Relaxed surfaces of InP3 (R-3m)

Miller indices refer to the conventional cell with roughly a = 7.4 Å, c = 9.9 Å. A slab's termination, or an adsorbate's site, needn't be the most stable one. Unless it was free, the lattice is the bulk crystal's, which may come from another functional.

A (0001) slab with H added as an adsorbate (1 H, 6 In and 18 P atoms), relaxed in r2SCAN+rVV10 with the first 12 atoms held:
25
Lattice="7.4656 0 0 -3.7328 6.4654 0 0 0 22.2017" pbc="T T F"
P -1.746 3.302 5.792
P 1.746 3.302 5.792
P 0 6.326 5.792
In 0 0 6.705
P 0 2.513 6.881
P -1.556 5.209 6.881
P 1.556 5.209 6.881
In 3.733 2.155 7.117
In 0 4.31 9.095
P 2.042 1.179 9.336
P 5.424 1.179 9.336
P 3.733 4.108 9.336
P 3.733 0.189 10.341
P 2.048 3.132 10.377
P 5.417 3.132 10.377
In 0 0.004 10.58
In 3.733 1.96 12.477
P 0 1.821 12.795
P -2.049 5.594 12.778
P 2.049 5.594 12.778
In 0 4.253 13.562
P 3.733 4.442 13.591
P 1.723 1.006 13.912
P 5.742 1.006 13.912
H 3.733 4.648 14.993

A (0001) slab with H added as an adsorbate (1 H, 6 In and 18 P atoms), relaxed in r2SCAN+rVV10 with the first 12 atoms held:
25
Lattice="7.4656 0 0 -3.7328 6.4654 0 0 0 22.2017" pbc="T T F"
P -1.746 3.302 5.792
P 1.746 3.302 5.792
P 0 6.326 5.792
In 0 0 6.705
P 0 2.513 6.881
P -1.556 5.209 6.881
P 1.556 5.209 6.881
In 3.733 2.155 7.117
In 0 4.31 9.095
P 2.042 1.179 9.336
P 5.424 1.179 9.336
P 3.733 4.108 9.336
P 2.015 3.147 10.319
P 3.745 0.209 10.375
P 5.425 3.117 10.375
In 7.456 0.005 10.652
In 3.492 2.294 12.343
P -1.993 5.461 12.771
P 0.129 1.769 12.955
P 2.265 5.469 12.955
In 0.1 4.252 13.639
H 4.957 1.448 13.746
P 1.912 0.895 13.903
P 3.914 4.363 13.903
P 6.115 0.78 14.279

A (0001) slab with CH3 added as an adsorbate (1 C, 3 H, 6 In and 18 P atoms), relaxed in r2SCAN+rVV10 with the first 12 atoms held:
28
Lattice="7.4656 0 0 -3.7328 6.4654 0 0 0 22.2017" pbc="T T F"
P -1.746 3.302 5.792
P 1.746 3.302 5.792
P 0 6.326 5.792
In 0 0 6.705
P 0 2.513 6.881
P -1.556 5.209 6.881
P 1.556 5.209 6.881
In 3.733 2.155 7.117
In 0 4.31 9.095
P 2.042 1.179 9.336
P 5.424 1.179 9.336
P 3.733 4.108 9.336
P 5.433 3.137 10.346
P 3.731 0.208 10.374
P 2.046 3.127 10.374
In 3.73 6.464 10.587
In 3.875 2.236 12.473
P -0.076 1.885 12.784
P -2.139 5.456 12.784
P 2.153 5.552 12.8
In 0.04 4.334 13.545
P 1.756 1.013 13.632
P 5.728 0.991 13.91
P 3.722 4.463 13.91
C 1.64 0.945 15.459
H 0.734 0.413 15.755
H 2.518 0.43 15.849
H 1.617 1.964 15.849

A (0001) slab with CH3 added as an adsorbate (1 C, 3 H, 6 In and 18 P atoms), relaxed in r2SCAN+rVV10 with the first 12 atoms held:
28
Lattice="7.4656 0 0 -3.7328 6.4654 0 0 0 22.2017" pbc="T T F"
P -1.746 3.302 5.792
P 1.746 3.302 5.792
P 0 6.326 5.792
In 0 0 6.705
P 0 2.513 6.881
P -1.556 5.209 6.881
P 1.556 5.209 6.881
In 3.733 2.155 7.117
In 0 4.31 9.095
P 2.042 1.179 9.336
P 5.424 1.179 9.336
P 3.733 4.108 9.336
P 3.733 0.21 10.377
P 2.049 3.128 10.377
P 5.417 3.127 10.376
In 0 0 10.646
In 3.735 2.156 12.592
P 0 1.885 12.749
P -2.1 5.524 12.748
P 2.103 5.522 12.751
In 0.002 4.311 13.747
P 1.694 0.978 13.851
P 5.776 0.977 13.854
P 3.735 4.512 13.854
C -0.012 4.314 15.909
H 0.785 3.666 16.271
H -0.978 3.947 16.253
H 0.147 5.333 16.261

A (0001) slab (6 In and 18 P atoms), relaxed in r2SCAN+rVV10 with the first 12 atoms held:
24
Lattice="7.4656 0 0 -3.7328 6.4654 0 0 0 22.2017" pbc="T T F"
P -1.746 3.302 5.792
P 1.746 3.302 5.792
P 0 6.326 5.792
In 0 0 6.705
P 0 2.513 6.881
P -1.556 5.209 6.881
P 1.556 5.209 6.881
In 3.733 2.155 7.117
In 0 4.31 9.095
P 2.042 1.179 9.336
P 5.424 1.179 9.336
P 3.733 4.108 9.336
P 3.733 0.203 10.365
P 2.043 3.131 10.365
P 5.423 3.131 10.365
In 0 0 10.611
In 3.736 2.156 12.582
P 0.003 1.801 12.822
P -2.172 5.566 12.822
P 2.178 5.567 12.824
In 0.003 4.312 13.011
P 1.749 1.009 13.911
P 5.723 1.01 13.913
P 3.736 4.449 13.913
